Relaxed crystal structures

Mg3Se2S (P-3m1), relaxed in HSEsol:
{"group": "P-3m1", "cell": {"a": 3.78, "c": 9.245}, "sites": [["S", "1a", 0, 0, 0], ["Mg", "2d", "1/3", "2/3", 0.1582], ["Se", "2d", "1/3", "2/3", 0.6708], ["Mg", "1b", 0, 0, 0.5]]}

Rb2MgGeTe4 (I-42m), relaxed in r2SCAN:
{"group": "I-42m", "cell": {"a": 8.911, "c": 7.237}, "sites": [["Rb", "4c", 0, 0.5, 0], ["Mg", "2a", 0, 0, 0], ["Ge", "2b", 0, 0, 0.5], ["Te", "8i", 0.1617, 0.1617, 0.2725]]}

Mg2In2S5 (P-3m1), relaxed in r2SCAN:
{"group": "P-3m1", "cell": {"a": 3.855, "c": 15.898}, "sites": [["Mg", "2d", "1/3", "2/3", 0.0937], ["In", "2d", "1/3", "2/3", 0.6762], ["S", "1a", 0, 0, 0], ["S", "2d", "1/3", "2/3", 0.3961], ["S", "2d", "1/3", "2/3", 0.8258]]}

AgMgInSe3 (Cm), relaxed in r2SCAN:
{"group": "Cm", "cell": {"a": 14.165, "b": 4.251, "c": 6.067, "beta": 115.61}, "sites": [["Ag", "2a", 0, 0, 0], ["Mg", "2a", 0.3372, 0, 0.3388], ["In", "2a", 0.6662, 0, 0.6521], ["Se", "2a", 0.1723, 0, 0.9187], ["Se", "2a", 0.4982, 0, 0.2563], ["Se", "2a", 0.8314, 0, 0.5701]]}

AgMgInSe3 (C222), relaxed in r2SCAN:
{"group": "C222", "cell": {"a": 17.708, "b": 6.039, "c": 6.142}, "sites": [["Mg", "2a", 0, 0, 0], ["Mg", "2c", 0.5, 0, 0.5], ["Ag", "4e", 0.3356, 0, 0], ["In", "4f", 0.1654, 0, 0.5], ["Se", "8l", 0.0801, 0.2464, 0.2517], ["Se", "4k", 0.25, 0.25, 0.7456]]}
